Relaxed surfaces of ZnBeS2 (I-42d)

Miller indices refer to the conventional cell with roughly a = 5.2 Å, c = 10.2 Å. A slab's termination, or an adsorbate's site, needn't be the most stable one. Unless it was free, the lattice is the bulk crystal's, which may come from another functional.

A (110) slab (6 Be, 12 S and 6 Zn atoms), relaxed in r2SCAN:
24
Lattice="6.2379 0 0 -1.9828 5.9143 0 0 0 23.295" pbc="T T F"
S 2.275 5.255 6.863
S -0.074 2.119 7.114
Be 5.995 0.132 7.504
Zn 1.91 3.124 7.476
Be -0.942 2.914 8.85
S -0.969 5.05 8.779
Zn 1.209 5.878 8.823
S 3.288 2.266 9.075
S 0.159 2.293 10.601
Be 2.186 2.918 10.776
S 2.143 5.044 10.824
Zn -1.923 5.887 10.758
S 3.134 2.086 12.471
Zn -0.932 2.929 12.537
Be 1.195 5.875 12.519
S -0.832 5.25 12.694
S 2.297 5.223 14.22
Be -1.934 5.872 14.445
S 0.022 2.093 14.516
Zn 2.2 2.921 14.472
Zn 2.902 0.167 15.819
Be 5.003 3.089 15.791
S -1.066 5.076 16.181
S 3.266 2.298 16.432

A (102) slab (12 Be, 24 S and 12 Zn atoms), relaxed in r2SCAN:
48
Lattice="5.1519 0 0 0 14.4475 0 0 0 23.2137" pbc="T T F"
S 3.941 1.993 6.861
S 4.061 5.419 6.981
S 3.687 12.627 6.995
S 3.81 8.832 7.121
Zn 4.871 0.033 7.452
Be 4.893 3.656 7.505
Be 4.888 7.179 7.547
Zn 4.866 10.779 7.492
Zn 2.669 1.79 8.79
Zn 2.642 5.4 8.803
S 1.326 7.306 8.818
Be 2.622 8.984 8.839
Be 2.656 12.602 8.816
S 1.197 3.589 8.935
S 1.519 10.797 8.883
S 1.382 14.303 9.004
S 3.932 12.701 10.559
S 4.1 1.742 10.67
Be 0.061 3.553 10.742
S 3.741 8.97 10.694
Zn 0.076 10.766 10.734
Be 0.077 14.386 10.712
S 3.907 5.227 10.794
Zn 0.047 7.157 10.769
Zn 2.623 1.717 12.444
S 1.331 3.647 12.419
Be 2.637 5.32 12.472
S 1.524 7.131 12.543
Be 2.653 8.935 12.502
Zn 2.652 12.555 12.48
S 1.165 14.351 12.52
S 1.356 10.62 12.654
S 3.958 9.018 14.21
S 3.773 5.285 14.279
S 4.095 12.524 14.331
S 3.902 1.568 14.396
Zn 0.066 3.474 14.411
Zn 0.093 7.083 14.424
Be 0.08 10.719 14.397
Be 0.047 14.337 14.375
Be 2.312 1.694 15.667
Be 2.317 5.218 15.709
Zn 2.29 12.542 15.722
Zn 2.295 8.841 15.761
S 1.234 0.042 16.092
S 1.485 3.454 16.233
S 1.112 10.694 16.219
S 1.365 6.881 16.353
